Relaxed point defects in YFe2 (P63/mmc)

Each is one defect in a periodic cell, named by the atoms that it adds and removes. Nearby atoms may have rearranged, and its site needn't be the most stable one. Unless it was free, the lattice is the bulk crystal's, which may come from another functional.

One Y vacancy (Fe32Y15, net moment 66.7 μB), relaxed in r2SCAN:
47
Lattice="-5.213 0 8.5904 -5.213 0 -8.5904 5.213 -9.0292 0" pbc="T T T"
Fe -1.256 -8.458 -6.394
Fe -2.744 -5.898 -6.422
Fe -3.935 -3.753 -6.448
Fe -5.213 -1.525 -6.433
Y 0 -6.023 -5.459
Y -2.618 -1.498 -4.811
Fe -2.616 -4.503 -4.315
Fe -5.213 -0.005 -4.237
Y -2.537 -7.492 -3.714
Y -5.213 -2.99 -3.66
Fe -3.825 -5.216 -2.256
Fe -1.341 -5.242 -2.188
Fe 1.341 -5.242 -2.188
Fe 0 -7.574 -2.138
Fe -2.602 -3.055 -2.137
Fe -6.479 -0.714 -2.089
Fe -3.947 -0.714 -2.089
Fe -1.262 -0.729 -2.148
Y 0 -3.014 -0.553
Y -3.158 -7.214 -0.314
Y 3.158 -7.214 -0.314
Y -5.213 -3.625 -0.302
Fe -2.48 -4.454 -0.01
Fe 2.48 -4.454 -0.01
Fe 0 -0.144 0.007
Fe -5.213 -0.006 0.046
Y 0 -6.121 0.444
Y -7.755 -1.464 0.485
Y -2.671 -1.464 0.485
Fe -1.278 -3.753 2.142
Fe -3.957 -8.458 2.196
Fe -1.29 -8.289 2.182
Fe 1.29 -8.289 2.182
Fe -2.469 -5.898 2.168
Fe -6.71 -3.715 2.162
Fe -3.716 -3.715 2.162
Fe -5.213 -1.481 2.165
Y 0 -6.018 3.742
Y -2.595 -1.498 3.779
Fe -2.597 -4.503 4.275
Fe -5.213 -0.007 4.257
Y -5.213 -3.074 4.792
Y -2.676 -7.492 4.877
Fe 0 -7.629 6.31
Fe -1.388 -5.216 6.334
Fe -3.951 -0.729 6.442
Fe -2.612 -3.055 6.454

One Fe vacancy (Fe31Y16, net moment 61.6 μB), relaxed in r2SCAN:
47
Lattice="-5.213 0 8.5904 -5.213 0 -8.5904 5.213 -9.0292 0" pbc="T T T"
Fe -1.27 -8.306 -6.443
Fe -2.607 -6.01 -6.443
Fe -3.881 -3.843 -6.443
Fe -5.234 -1.513 -6.443
Y 0.008 -6.034 -4.834
Y -2.607 -1.548 -4.838
Fe -2.607 -4.555 -4.304
Fe -5.21 -0.012 -4.277
Y -5.217 -3.033 -3.755
Y -2.607 -7.541 -3.75
Fe -2.607 -3.066 -2.167
Fe -3.953 -0.741 -2.155
Fe -1.26 -0.741 -2.155
Fe 0 -7.584 -2.148
Fe -3.866 -5.281 -2.149
Fe -1.347 -5.281 -2.149
Fe 1.347 -5.281 -2.147
Fe -6.473 -0.741 -2.14
Y -2.607 -7.56 -0.53
Y 2.607 -7.541 -0.546
Y -5.209 -3.033 -0.54
Y -0.004 -3.033 -0.54
Fe -2.607 -4.441 -0.114
Fe 2.607 -4.555 0.009
Fe -5.216 -0.012 -0.019
Y -5.205 -6.034 0.539
Y -0.008 -6.034 0.539
Y -7.82 -1.548 0.542
Y -2.607 -1.501 0.532
Fe -4.022 -8.457 2.148
Fe -1.191 -8.457 2.148
Fe 1.27 -8.306 2.148
Fe -6.545 -3.843 2.148
Fe -3.926 -3.665 2.148
Fe -1.287 -3.665 2.148
Fe -5.192 -1.513 2.148
Y -0.008 -6.034 3.756
Y -2.607 -1.501 3.763
Fe -5.216 -0.012 4.314
Fe -2.607 -4.441 4.409
Y -2.607 -7.56 4.825
Y -5.209 -3.033 4.835
Fe 0 -7.584 6.443
Fe -1.347 -5.281 6.444
Fe -2.607 -3.066 6.462
Fe -3.953 -0.741 6.451
Fe -5.21 -0.012 8.572
